Relaxed structures from a DFT study of these cases:
- an O vacancy with added F near the interface of amorphous HfO2 on amorphous In3GaZn2O8
- an O vacancy near the interface of amorphous HfO2 on amorphous In3GaZn2O8

They can include metastable forms and reference structures, such as a clean host or a free molecule. Learned potentials proposed many of the starting structures, and made any amorphous part.

A periodic cell (FGa10Hf40In30O160Zn20, charge +1), relaxed in HSE06:
261
Lattice="11 0 0 0 11 0 0 0 26.6804" pbc="T T T"
In 1.728 9.259 0.237
O 4.354 5.804 0.325
O 5.038 0.083 0.523
O 3.48 8.308 0.718
Ga 0.853 4.089 0.767
O 10.537 5.422 0.925
In 9.675 1.833 0.964
Zn 5.08 1.935 1.109
O 0.41 7.828 1.143
O 7.042 5.335 1.415
Zn 6.912 7.409 1.405
O 7.434 9.688 1.456
O 8.865 7.373 1.576
In 9.612 9.42 1.783
In 1.971 0.986 1.85
O 0.636 2.599 1.932
In 4.89 9.55 1.924
O 0.703 10.281 1.852
O 1.959 5.099 1.963
In 3.664 6.559 2.103
Zn 7.23 0.468 2.217
In 8.906 5.279 2.331
O 3.586 2.21 2.446
Zn 5.945 4.164 2.437
Ga 0.737 6.474 2.406
O 9.245 0.422 2.492
O 6.486 2.332 2.483
O 5.39 7.66 2.748
O 9.21 3.231 2.754
O 3.14 10.456 2.869
Zn 3.028 3.862 3.31
O 2.112 7.391 3.281
O 4.621 5.072 3.433
O 5.794 10.76 3.504
In 1.521 9.306 3.572
O 10.492 5.974 3.658
Zn 4.217 0.871 3.841
Zn 7.801 2.473 3.947
O 10.269 9.107 3.881
In 0.014 3.375 4.031
O 7.877 5.627 4.227
O 0.608 1.319 4.402
In 9.941 0.111 4.542
In 5.782 6.586 4.626
In 9.23 7.385 4.641
O 1.827 4.123 4.758
O 8.023 0.713 4.936
O 7.292 8.11 4.86
In 6.689 9.974 5.246
O 3.449 1.381 5.495
O 6.981 3.112 5.641
O 9.698 3.594 5.614
O 3.839 6.961 5.597
O 1.918 9.52 5.609
Ga 8.037 4.655 5.842
Ga 3.436 8.614 6.21
O 4.801 9.839 6.205
In 1.522 0.958 6.266
In 2.524 5.38 6.275
O 6.297 5.544 6.354
O 9.909 7.808 6.55
O 10.644 10.826 6.578
Zn 0.42 8.963 6.835
Ga 4.274 0.491 6.877
In 7.556 1.457 6.891
Zn 5.451 3.648 6.859
O 7.433 10.389 7.184
O 5.548 1.638 7.455
O 3.825 4.391 7.513
O 0.93 5.216 7.543
O 8.759 5.241 7.464
In 10.461 3.811 7.637
O 1.863 7.647 7.672
O 2.79 0.288 7.923
O 0.749 2.074 7.931
Ga 9.098 6.973 7.937
O 8.979 2.259 8.094
O 3.08 8.342 8.071
Zn 6.302 6.051 8.179
In 10.212 0.531 8.526
O 7.507 7.537 8.743
O 6.297 4.053 8.843
F 0.649 9.803 8.839
Zn 1.232 6.386 9.087
In 7.078 9.691 9.076
O 10.312 6.936 9.342
Zn 2.071 1.918 9.363
Zn 5.429 1.309 9.452
In 4.27 4.441 9.568
In 2.835 9.866 9.574
O 9.187 9.903 9.646
O 5 10.37 9.596
O 7.298 1.024 9.744
In 7.96 3.304 9.776
O 9.962 4.159 9.813
O 5.215 6.408 9.845
O 3.955 2.422 9.885
O 2.599 5.633 10.272
Ga 10.424 8.658 10.39
O 10.397 1.117 10.5
O 1.244 8.076 10.694
O 2.273 0.435 10.76
Ga 9.7 5.806 10.823
In 6.96 7.037 10.983
O 6.699 9.084 11.129
O 1.615 2.937 11.164
O 7.923 5.216 11.195
In 3.739 7.118 11.202
In 8.549 0.503 11.302
O 9.113 7.588 11.405
O 3.601 9.108 11.51
In 10.576 2.965 11.57
Ga 5.209 10.096 11.588
O 8.459 2.635 11.757
Zn 0.73 0.329 11.871
In 3.541 1.893 11.926
O 4.026 4.057 12.088
In 1.996 4.727 12.136
O 10.726 9.657 12.139
O 5.41 0.873 12.228
O 10.829 5.17 12.175
O 5.4 6.729 12.561
In 1.276 8.29 12.793
Zn 8.008 4.135 12.931
O 10.791 1.484 13.149
O 2.579 6.572 13.117
O 8.045 10.652 13.067
In 9.085 8.748 13.169
Ga 4.961 5.066 13.278
O 2.594 0.977 13.553
O 5.2 9.83 13.652
O 6.354 4.048 13.821
O 10.678 7.439 13.868
O 1.212 3.889 13.956
Zn 5.841 8.017 14.022
O 7.691 7.698 14.147
Hf 6.335 0.414 14.246
Zn 3.361 10.347 14.336
O 9.163 4.537 14.428
Hf 10.934 5.525 14.381
O 2.23 8.745 14.61
Zn 9.767 0.706 14.72
Hf 1.171 1.985 14.701
O 4.288 5.296 14.998
O 5.18 1.913 15.12
O 8.046 0.47 15.408
Hf 3.102 6.994 15.353
O 0.473 10.92 15.38
Zn 8.261 6.689 15.622
O 10.432 2.412 15.67
O 4.859 7.97 15.696
Hf 5.785 3.896 15.804
O 1.461 5.886 15.797
O 2.441 2.348 16.234
O 9.984 5.923 16.246
O 5.827 10.741 16.174
O 3.094 10.694 16.284
O 7.452 2.814 16.412
O 6.897 5.456 16.414
Hf 9.242 3.834 16.459
Hf 1.346 9.726 16.705
Hf 4.311 1.187 16.864
O 7.628 7.939 17.086
O 2.427 7.823 17.221
Hf 5.8 8.929 17.219
Hf 7.774 0.931 17.342
O 4.607 3.401 17.356
O 10.767 8.283 17.386
O 0.139 4.115 17.594
Hf 0.63 6.406 17.63
O 9.461 10.701 17.681
Hf 2.027 3.323 17.909
O 9.242 2.105 18.234
O 8.633 4.675 18.219
O 5.928 1.276 18.323
Hf 7.072 6.026 18.376
Hf 9.029 8.821 18.364
O 5.298 7.402 18.455
O 4.487 9.913 18.53
O 7.208 10.039 18.526
O 1.275 10.681 18.48
O 3.351 1.879 18.683
O 2.174 5.198 18.701
O 0.897 2.153 19.13
Hf 10.482 0.587 19.236
O 5.97 4.807 19.338
Hf 10.059 3.704 19.44
Hf 3.642 8.174 19.449
Hf 5.228 2.997 19.459
O 10.694 5.903 19.502
O 8.343 7.203 19.514
O 1.535 7.754 19.77
O 10.017 9.507 20.008
Hf 5.889 10.717 20.04
Hf 2.489 0.701 20.112
O 6.822 2.442 20.513
Hf 1.542 5.805 20.633
O 4.511 1.058 20.731
O 9.826 1.971 20.699
O 8.715 4.523 20.732
O 3.64 6.561 20.662
O 2.717 9.75 20.77
O 5.059 9.041 20.913
O 0.627 0.213 21.007
O 0.486 4.019 21.034
Hf 9.313 6.361 21.147
O 4.301 3.704 21.161
Hf 0.71 9.098 21.202
O 7.316 10.643 21.386
O 2.298 1.95 21.729
O 0.12 7.003 21.88
Hf 7.492 3.497 21.994
Hf 0.312 2.173 22.081
O 8.057 7.626 22.106
Hf 4.406 5.511 22.244
O 6.425 5.224 22.395
O 2.265 5.651 22.535
Hf 3.899 9.168 22.622
Hf 4.159 2.175 22.661
Hf 8.22 9.54 22.668
O 1.965 8.586 22.837
O 10.234 9.419 22.801
O 4.226 0.064 23.123
O 8.88 5.382 23.081
O 6.204 2.379 23.265
O 8.905 2.635 23.277
O 4.789 7.398 23.277
O 4.048 4.073 23.646
O 0.603 0.703 23.712
O 0.432 3.277 23.817
Hf 7.292 6.598 23.806
Hf 1.36 6.879 23.82
O 7.298 8.658 24.268
O 8.63 10.929 24.252
O 3.218 1.852 24.558
Hf 9.73 4.239 24.558
Hf 7.551 1.725 24.678
Hf 10.528 10.273 24.684
O 6.16 0.211 24.941
O 10.953 5.93 24.917
O 3.756 9.236 24.855
O 5.777 5.838 25.001
O 2.821 6.329 25.047
Hf 1.178 1.933 25.246
O 0.599 8.523 25.242
Hf 4.15 0.154 25.261
O 8.052 3.529 25.485
O 8.443 6.27 25.488
Hf 3.854 4.366 25.611
Hf 4.503 7.418 25.586
Hf 7.324 9.91 26.061
O 10.859 0.605 26.18
O 10.614 3.153 26.22
O 9.321 9.172 26.217
O 2.183 3.518 26.295
Zn 6.766 4.703 26.3
O 5.282 3.217 26.387
Hf 10.052 7.133 26.367
O 2.386 0.315 26.476
O 7.973 0.983 26.64
O 6.045 8.345 26.557

A periodic cell (FGa10Hf40In30O160Zn20, charge +1), relaxed in HSE06:
261
Lattice="11 0 0 0 11 0 0 0 26.6804" pbc="T T T"
O 4.303 5.784 0.33
In 1.707 9.246 0.252
O 5.023 0.028 0.536
Ga 0.813 4.072 0.737
O 3.461 8.287 0.725
In 9.618 1.824 0.939
O 10.501 5.393 0.919
Zn 4.988 1.877 1.135
O 0.412 7.766 1.099
O 6.995 5.33 1.419
Zn 6.889 7.418 1.42
O 7.417 9.65 1.451
O 8.852 7.351 1.572
In 9.58 9.405 1.783
O 0.556 2.592 1.881
O 0.665 10.197 1.883
In 1.847 0.936 1.97
O 1.91 5.005 2.021
In 4.814 9.519 1.964
In 3.643 6.515 2.115
Zn 7.179 0.431 2.196
In 8.858 5.277 2.329
Zn 5.893 4.127 2.388
Ga 0.706 6.434 2.375
O 9.201 0.419 2.476
O 3.518 2.116 2.493
O 6.415 2.29 2.493
O 9.118 3.216 2.746
O 5.36 7.622 2.763
O 3.075 10.395 2.934
Zn 2.997 3.795 3.302
O 2.089 7.319 3.256
O 4.576 5.011 3.442
O 5.759 10.724 3.507
O 10.492 5.915 3.654
In 1.491 9.216 3.657
Zn 4.169 0.79 3.906
Zn 7.719 2.4 3.95
In 10.944 3.415 3.92
O 10.213 9.093 3.871
O 0.627 1.305 4.184
O 7.888 5.631 4.24
In 9.928 0.123 4.507
In 5.758 6.563 4.652
In 9.219 7.381 4.663
O 1.836 3.768 4.869
O 7.258 8.082 4.88
O 7.993 0.659 4.961
In 6.596 9.928 5.266
O 3.498 1.254 5.612
O 9.802 3.682 5.613
O 3.808 6.825 5.642
O 7.059 3.079 5.678
O 1.774 9.167 5.68
Ga 8.082 4.638 5.836
In 1.511 1.463 6.071
O 4.629 9.652 6.101
In 2.585 5.218 6.198
O 6.307 5.489 6.353
Ga 3.282 8.392 6.439
O 10.717 0.123 6.485
O 9.874 7.939 6.545
Zn 5.478 3.576 6.831
Zn 0.303 9.217 6.925
Ga 4.286 0.246 7.004
In 7.613 1.415 6.952
O 7.33 10.354 7.197
O 5.53 1.558 7.39
O 0.988 5.483 7.426
O 3.818 4.241 7.489
O 8.794 5.29 7.455
In 10.554 3.972 7.633
F 2.471 0.204 7.697
O 0.912 2.303 7.906
Ga 9.184 7.016 7.928
O 9.111 2.315 8.016
Zn 6.386 6.027 8.165
O 2.678 8.067 8.159
In 10.367 0.63 8.534
O 7.576 7.517 8.748
O 4.436 10.146 8.714
O 6.318 4.026 8.835
O 0.431 9.765 8.841
Zn 1.455 6.676 8.912
In 7.166 9.614 9.079
O 10.441 7.023 9.288
Zn 5.578 1.703 9.38
Zn 2.025 2.077 9.466
In 4.273 4.514 9.522
In 2.465 9.661 9.586
O 7.392 1.372 9.737
In 8.092 3.415 9.745
O 5.324 10.725 9.67
O 10.077 4.252 9.788
O 5.268 6.416 9.815
O 9.069 10.094 9.76
O 3.942 2.498 9.874
O 2.632 5.685 10.246
Ga 10.482 8.816 10.267
O 10.471 1.255 10.495
O 2.297 0.461 10.639
O 1.334 8.094 10.741
Ga 9.822 5.92 10.778
In 6.999 7.029 10.988
O 6.623 9.042 11.086
O 1.651 2.979 11.23
O 8.035 5.272 11.159
In 3.783 7.182 11.158
In 8.578 0.641 11.269
O 9.171 7.681 11.312
O 3.665 9.182 11.416
In 10.619 3.058 11.644
Ga 5.235 10.128 11.664
Zn 0.786 0.402 11.84
O 8.55 2.74 11.801
In 3.592 1.917 11.908
O 4.044 4.078 12.105
In 2.044 4.807 12.129
O 10.788 9.715 12.09
O 5.449 0.911 12.25
O 10.889 5.261 12.171
O 5.417 6.75 12.544
In 1.276 8.33 12.821
Zn 8.04 4.226 12.923
O 8.018 10.692 12.987
O 2.619 6.633 13.137
In 9.1 8.816 13.078
O 10.828 1.504 13.159
Ga 4.975 5.098 13.278
O 2.609 0.992 13.512
O 5.217 9.854 13.661
O 6.387 4.098 13.806
O 1.223 3.939 13.944
O 10.669 7.499 13.869
Zn 5.879 8.033 14.01
O 7.733 7.724 14.08
Hf 6.375 0.443 14.241
Zn 3.373 10.387 14.347
O 9.201 4.594 14.423
Hf 10.962 5.587 14.386
O 2.245 8.78 14.638
Zn 9.818 0.741 14.735
Hf 1.205 2.033 14.686
O 4.316 5.322 15.006
O 5.207 1.938 15.102
O 8.094 0.464 15.381
Hf 3.137 7.019 15.358
O 0.522 10.965 15.392
Zn 8.292 6.736 15.585
O 10.467 2.454 15.661
O 4.895 7.999 15.68
Hf 5.823 3.913 15.786
O 1.482 5.933 15.806
O 2.474 2.386 16.224
O 5.875 10.776 16.179
O 10.005 5.961 16.257
O 3.133 10.726 16.289
O 7.486 2.816 16.379
Hf 9.261 3.87 16.446
O 6.95 5.467 16.389
Hf 1.379 9.748 16.698
Hf 4.347 1.224 16.86
O 7.645 7.958 17.063
O 2.484 7.848 17.248
Hf 5.817 8.951 17.218
Hf 7.791 0.932 17.323
O 4.663 3.406 17.346
O 10.803 8.306 17.382
O 0.145 4.13 17.593
Hf 0.649 6.428 17.647
O 9.476 10.706 17.665
Hf 2.022 3.329 17.91
O 9.25 2.102 18.233
O 8.638 4.673 18.214
O 5.951 1.286 18.324
Hf 9.048 8.827 18.346
Hf 7.085 6.037 18.358
O 5.317 7.408 18.439
O 4.502 9.916 18.532
O 7.226 10.044 18.523
O 1.296 10.691 18.477
O 3.366 1.899 18.68
O 2.186 5.199 18.702
O 0.901 2.153 19.121
Hf 10.49 0.588 19.232
O 5.985 4.822 19.331
Hf 10.058 3.7 19.437
Hf 3.638 8.167 19.422
Hf 5.244 3.011 19.457
O 10.692 5.898 19.5
O 8.355 7.208 19.498
O 1.522 7.742 19.749
O 10.024 9.512 19.994
Hf 5.898 10.718 20.04
Hf 2.501 0.696 20.099
O 6.825 2.449 20.517
Hf 1.536 5.8 20.634
O 4.515 1.049 20.732
O 9.835 1.963 20.697
O 8.714 4.515 20.727
O 3.634 6.571 20.662
O 2.719 9.735 20.751
O 5.068 9.044 20.913
O 0.639 0.207 21.001
O 0.489 4.013 21.028
Hf 9.303 6.355 21.142
O 4.3 3.7 21.155
Hf 0.711 9.093 21.192
O 7.324 10.648 21.386
O 2.301 1.943 21.721
O 0.11 6.996 21.875
Hf 7.488 3.502 22.002
Hf 0.319 2.165 22.079
O 8.04 7.611 22.1
Hf 4.388 5.5 22.241
O 6.404 5.216 22.396
O 2.255 5.645 22.532
Hf 3.899 9.153 22.612
Hf 4.151 2.159 22.663
Hf 8.212 9.525 22.66
O 1.962 8.571 22.821
O 10.226 9.412 22.79
O 4.197 0.048 23.13
O 8.848 5.364 23.073
O 6.191 2.366 23.262
O 8.889 2.621 23.277
O 4.795 7.384 23.28
O 4.033 4.053 23.64
O 0.597 0.688 23.718
O 0.419 3.261 23.813
Hf 7.256 6.587 23.804
Hf 1.342 6.874 23.818
O 8.611 10.911 24.248
O 7.285 8.646 24.259
Hf 9.706 4.218 24.548
O 3.207 1.839 24.574
Hf 7.53 1.699 24.669
Hf 10.512 10.257 24.682
O 6.127 0.196 24.944
O 10.926 5.919 24.902
O 3.733 9.213 24.855
O 5.743 5.806 25.008
O 2.8 6.312 25.038
O 0.584 8.515 25.231
Hf 4.117 0.128 25.277
Hf 1.161 1.909 25.259
O 8.021 3.503 25.482
O 8.411 6.241 25.482
Hf 3.837 4.344 25.607
Hf 4.475 7.399 25.595
Hf 7.292 9.883 26.055
O 10.833 0.58 26.185
O 10.575 3.129 26.193
O 9.297 9.149 26.209
O 2.145 3.527 26.273
Zn 6.751 4.689 26.299
Hf 10.024 7.12 26.352
O 2.361 0.305 26.515
O 5.234 3.208 26.457
O 6.036 8.305 26.539
O 7.934 0.956 26.635

A periodic cell (FGa10Hf40In30O160Zn20, charge -1), relaxed in HSE06:
261
Lattice="11 0 0 0 11 0 0 0 26.6804" pbc="T T T"
O 5.192 3.301 0.054
O 4.343 5.803 0.3
In 1.725 9.327 0.382
O 4.959 10.99 0.506
Ga 0.832 4.044 0.737
O 3.475 8.278 0.684
O 10.525 5.408 0.919
In 9.649 1.815 0.971
O 0.413 7.818 1.142
Zn 4.835 1.768 1.188
O 7.022 5.373 1.393
Zn 6.918 7.46 1.431
O 7.436 9.679 1.455
O 8.877 7.379 1.602
In 9.627 9.407 1.846
O 0.506 2.599 1.883
Zn 5.773 4.056 2.016
O 1.94 5.002 1.965
In 4.807 9.505 1.966
O 0.678 10.229 2.013
In 3.681 6.494 2.082
Zn 7.191 0.422 2.276
In 8.844 5.306 2.341
Ga 0.732 6.413 2.341
O 9.225 0.414 2.521
O 6.353 2.225 2.489
In 1.627 0.98 2.57
O 3.402 2.09 2.558
O 5.378 7.618 2.745
O 9.083 3.269 2.806
O 3.096 10.297 2.941
O 2.139 7.24 3.245
O 4.647 4.985 3.339
Zn 3.038 3.829 3.373
O 10.519 5.917 3.647
O 5.751 10.675 3.556
Zn 4.187 0.764 3.905
Zn 7.633 2.458 3.941
In 1.573 9.046 3.894
In 10.879 3.67 4.037
O 10.257 9.098 3.953
O 0.421 1.638 4.342
O 7.935 5.681 4.28
In 9.927 0.156 4.584
In 5.789 6.518 4.614
In 9.201 7.413 4.71
O 1.821 4.027 4.848
O 7.222 8.101 4.884
O 7.967 0.673 4.963
F 1.738 10.744 5.015
In 6.572 9.931 5.349
O 3.543 1.581 5.5
O 7.062 3.089 5.694
O 9.776 3.835 5.756
O 3.969 6.846 5.777
Ga 8.051 4.676 5.903
O 1.716 8.417 5.954
In 1.513 1.482 6.211
In 2.575 5.339 6.271
O 6.298 5.462 6.341
O 4.598 9.762 6.289
O 10.655 0.075 6.572
O 9.777 8.002 6.589
Ga 3.406 8.357 6.669
Zn 5.445 3.566 6.836
Ga 4.186 0.491 6.859
In 7.604 1.427 6.957
Zn 0.299 9.193 6.981
O 7.35 10.368 7.231
O 5.544 1.567 7.428
O 3.787 4.237 7.508
O 0.998 5.555 7.548
O 8.694 5.373 7.554
In 10.507 4.06 7.749
O 2.658 0.401 7.837
O 0.811 2.368 7.963
Ga 9.069 7.124 7.98
O 9.037 2.306 8.112
Zn 6.468 5.99 8.16
O 3.064 8.11 8.525
In 10.321 0.59 8.583
O 6.333 4.01 8.814
O 7.474 7.619 8.784
O 0.527 9.754 8.901
Zn 1.37 6.702 9.06
In 7.017 9.735 9.144
O 10.335 7.039 9.309
Zn 5.399 1.336 9.427
Zn 2.075 2.068 9.414
In 4.327 4.449 9.535
In 2.643 9.989 9.452
O 4.9 10.422 9.621
O 9.069 10.044 9.749
O 7.261 1.151 9.768
In 8.005 3.331 9.784
O 10.001 4.254 9.838
O 5.336 6.352 9.768
O 3.97 2.469 9.92
O 2.696 5.656 10.232
Ga 10.512 8.799 10.294
O 10.434 1.236 10.529
In 3.774 7.388 10.61
O 2.288 0.533 10.755
Ga 9.762 5.933 10.821
O 1.237 7.881 10.765
In 6.973 7.076 11.027
O 6.543 9.086 11.141
O 1.63 3.033 11.197
O 7.977 5.286 11.192
In 8.561 0.579 11.279
O 9.12 7.687 11.361
In 10.605 3.064 11.643
O 3.464 9.143 11.574
Ga 5.075 10.143 11.59
O 8.497 2.707 11.788
Zn 0.752 0.394 11.877
In 3.549 1.963 11.963
In 2.044 4.858 12.098
O 10.828 9.687 12.09
O 5.39 0.899 12.249
O 4.018 4.073 12.15
O 10.862 5.257 12.182
O 5.269 6.808 12.47
In 1.361 8.32 12.798
Zn 8.085 4.252 12.932
O 8.05 10.678 13.027
In 9.131 8.798 13.126
O 10.801 1.517 13.175
Ga 4.978 5.156 13.234
O 2.25 6.48 13.454
O 2.594 1.005 13.568
O 5.175 9.863 13.659
O 6.403 4.162 13.774
O 1.214 3.907 13.946
O 10.68 7.562 13.926
Zn 5.815 8.034 13.941
O 7.684 7.726 14.066
Hf 6.359 0.413 14.21
O 9.267 4.647 14.414
Hf 0.084 5.649 14.393
Zn 3.366 10.382 14.361
Zn 9.795 0.736 14.734
Hf 1.188 2.048 14.699
O 2.249 8.779 14.695
O 4.349 5.333 14.995
O 5.239 1.949 15.079
O 8.075 0.443 15.395
Hf 3.118 6.976 15.388
O 0.493 10.953 15.401
Zn 8.325 6.733 15.537
O 10.442 2.437 15.693
Hf 5.851 3.921 15.745
O 4.888 7.987 15.666
O 1.534 5.841 15.954
O 2.48 2.41 16.226
O 5.844 10.769 16.16
O 10.05 5.989 16.266
O 3.117 10.761 16.306
O 7.522 2.827 16.362
Hf 9.286 3.912 16.42
O 7.002 5.456 16.371
Hf 1.382 9.751 16.678
Hf 4.362 1.246 16.836
O 7.663 7.949 17.051
Hf 5.825 8.938 17.18
Hf 7.812 0.947 17.32
O 4.708 3.407 17.323
O 2.507 7.847 17.305
O 10.817 8.314 17.398
O 0.137 4.114 17.621
Hf 0.655 6.441 17.703
O 9.495 10.701 17.669
Hf 2.017 3.334 17.912
O 8.653 4.661 18.218
O 5.967 1.287 18.308
O 9.248 2.077 18.281
Hf 7.109 6.032 18.337
Hf 9.051 8.827 18.34
O 5.328 7.393 18.412
O 4.519 9.894 18.517
O 7.239 10.041 18.503
O 1.308 10.682 18.482
O 3.383 1.915 18.673
O 2.202 5.176 18.748
O 0.916 2.139 19.128
Hf 10.506 0.569 19.242
O 5.997 4.827 19.317
Hf 5.265 3.011 19.437
Hf 10.066 3.673 19.445
Hf 3.631 8.146 19.367
O 10.701 5.872 19.529
O 8.379 7.195 19.488
O 1.507 7.711 19.746
O 10.031 9.5 20.006
Hf 5.921 10.696 20.021
Hf 2.528 0.684 20.083
O 6.845 2.461 20.511
O 4.545 1.04 20.706
O 9.862 1.938 20.718
O 8.736 4.503 20.737
Hf 1.552 5.777 20.661
O 3.644 6.587 20.667
O 2.746 9.708 20.72
O 5.114 9.033 20.887
O 0.675 0.185 21.006
O 0.507 3.992 21.044
O 4.322 3.691 21.146
Hf 9.328 6.343 21.143
Hf 0.738 9.078 21.191
O 7.355 10.646 21.372
O 2.337 1.923 21.721
O 0.133 6.975 21.895
Hf 7.517 3.486 22.005
Hf 0.353 2.14 22.094
O 8.073 7.621 22.08
Hf 4.423 5.492 22.227
O 6.442 5.203 22.371
O 2.29 5.629 22.546
Hf 3.948 9.116 22.573
Hf 8.267 9.535 22.646
Hf 4.193 2.154 22.653
O 2.003 8.548 22.808
O 10.279 9.398 22.797
O 4.216 0.032 23.083
O 8.876 5.37 23.087
O 4.885 7.348 23.229
O 6.239 2.344 23.263
O 8.952 2.605 23.259
O 4.108 4.051 23.645
O 0.624 0.683 23.727
O 0.481 3.24 23.816
Hf 7.275 6.607 23.77
Hf 1.375 6.871 23.837
O 7.326 8.662 24.235
O 8.675 10.901 24.24
Hf 9.783 4.181 24.522
O 3.313 1.865 24.586
Hf 7.599 1.676 24.665
Hf 10.576 10.232 24.707
O 3.846 9.157 24.758
O 6.184 0.199 24.949
O 10.949 5.906 24.903
O 5.785 5.798 24.988
O 2.851 6.283 25.02
Hf 4.139 0.081 25.215
Hf 1.223 1.846 25.303
O 0.61 8.473 25.26
O 8.045 3.515 25.436
O 8.418 6.308 25.491
Hf 3.872 4.333 25.618
Hf 4.519 7.395 25.583
Hf 7.344 9.886 26.057
O 2.324 0.158 26.216
O 10.833 0.566 26.207
O 10.595 3.117 26.183
O 2.164 3.524 26.247
Zn 6.934 4.839 26.243
O 9.332 9.153 26.223
Hf 10.066 7.134 26.352
O 6.083 8.305 26.519
O 7.986 0.967 26.619
